Relaxed surfaces of NbTi2Au2Ag4In (P4/mmm)

Miller indices refer to the conventional cell with roughly a = 3.3 Å, c = 16.1 Å. A slab's termination, or an adsorbate's site, needn't be the most stable one. Unless it was free, the lattice is the bulk crystal's, which may come from another functional.

A (001) slab (8 Ag, 4 Au, 2 In, 2 Nb and 4 Ti atoms), relaxed in r2SCAN:
20
Lattice="3.3217 0 0 0 6.6434 0 0 0 30.8456" pbc="T T F"
In 1.661 4.983 7.59
Ag 0 0.165 9.106
Ag 0 3.157 9.106
Ag 1.661 4.983 10.65
Ag 1.661 1.661 10.759
Au 0 3.342 12.37
Au 0 6.624 12.37
Ti 1.661 1.661 13.851
Ti 1.661 4.983 13.888
Nb 0 0 15.423
Nb 0 3.322 15.423
Ti 1.661 1.661 16.957
Ti 1.661 4.983 16.995
Au 0 0.02 18.475
Au 0 3.302 18.475
Ag 1.661 4.983 20.087
Ag 1.661 1.661 20.196
Ag 0 3.486 21.74
Ag 0 6.479 21.74
In 1.661 1.661 23.255

A (001) slab (4 Ag, 2 Au, 1 In, 1 Nb and 2 Ti atoms), relaxed in r2SCAN with the first 4 atoms held:
10
Lattice="3.3217 0 0 0 3.3217 0 0 0 29.0583" pbc="T T F"
Ti 1.661 1.661 12.07
Nb 0 0 13.635
Ti 1.661 1.661 15.201
Au 0 0 16.676
Ag 0 0 7.405
Ag 1.661 1.661 8.897
Au 0 0 10.577
Ag 1.661 1.661 18.334
Ag 0 0 19.899
In 1.661 1.661 21.783
